Relaxed structures: MoSe2 on SnS

In the stack, the two sheets are strained by up to about 3% to share a cell.

The stack (Mo18S20Se36Sn20), relaxed in r2SCAN+rVV10:
94
Lattice="11.848 0 0 -1.7163 14.4769 0 0 0 23.6368" pbc="T T F"
Sn 0.09 2.774 7.019
Sn 6.021 2.773 7.001
Sn 3.303 5.675 6.998
Sn 9.221 5.666 7.023
Sn 0.579 8.57 7.012
Sn 6.501 8.56 7.024
Sn 3.797 11.456 7.019
Sn 9.724 11.464 7.021
Sn 1.086 14.352 7.017
Sn 7.016 14.351 7.016
S 3.38 3.018 7.344
S 0.173 0.129 7.419
S 6.095 0.119 7.369
S 9.306 3.019 7.413
S 0.661 5.919 7.368
S 6.583 5.912 7.409
S 3.861 8.809 7.409
S 9.785 8.817 7.402
S 1.162 11.709 7.413
S 7.087 11.702 7.406
S 3.139 0.122 9.564
S 9.054 0.114 9.572
S 0.415 3.032 9.567
S 6.337 2.998 9.555
S 3.608 5.903 9.551
S 9.527 5.917 9.572
S 0.887 8.816 9.564
S 6.811 8.792 9.575
S 4.123 11.683 9.569
S 10.043 11.71 9.577
Sn 3.071 2.788 9.89
Sn 0.331 5.693 9.914
Sn 6.25 5.652 9.949
Sn 9.457 8.574 9.949
Sn 4.071 14.346 9.917
Sn 8.978 2.765 9.958
Sn 3.528 8.557 9.951
Sn 6.768 11.449 9.954
Sn 0.836 11.47 9.96
Sn 9.978 14.362 9.968
Se 5.309 0.447 13.34
Se 8.514 1.244 13.313
Se -0.131 2.045 13.315
Se 6.257 3.656 13.316
Se 9.465 4.463 13.313
Se 0.813 5.246 13.345
Se 4.003 6.064 13.315
Se 7.209 6.881 13.31
Se 10.403 7.662 13.322
Se 1.743 8.473 13.312
Se 4.947 9.293 13.307
Se 8.134 10.089 13.309
Se -0.522 10.885 13.31
Se 2.679 11.701 13.307
Se 5.86 12.512 13.317
Se 9.06 13.302 13.312
Se 0.411 14.111 13.311
Se 3.057 2.845 13.356
Mo 0.3 0.167 14.97
Mo 3.491 0.972 14.998
Mo 6.693 1.785 14.98
Mo 9.889 2.585 14.97
Mo 1.235 3.381 15.002
Mo 4.438 4.196 14.985
Mo 7.635 5.003 14.967
Mo 10.832 5.798 14.988
Mo 2.181 6.606 14.98
Mo 5.379 7.416 14.964
Mo 8.575 8.218 14.974
Mo -0.081 9.015 14.973
Mo 3.116 9.824 14.964
Mo 6.31 10.635 14.972
Mo 9.501 11.429 14.969
Mo 0.848 12.232 14.965
Mo 4.04 13.044 14.981
Mo 7.236 13.846 14.972
Se 5.326 0.438 16.643
Se 8.521 1.242 16.629
Se -0.142 2.033 16.636
Se 6.268 3.662 16.632
Se 9.453 4.455 16.63
Se 0.809 5.266 16.647
Se 4.01 6.076 16.631
Se 7.2 6.875 16.624
Se 10.397 7.678 16.636
Se 1.747 8.483 16.628
Se 4.939 9.287 16.622
Se 8.133 10.091 16.629
Se -0.52 10.891 16.624
Se 2.671 11.692 16.625
Se 5.869 12.505 16.632
Se 9.063 13.301 16.625
Se 0.403 14.095 16.633
Se 3.067 2.851 16.652
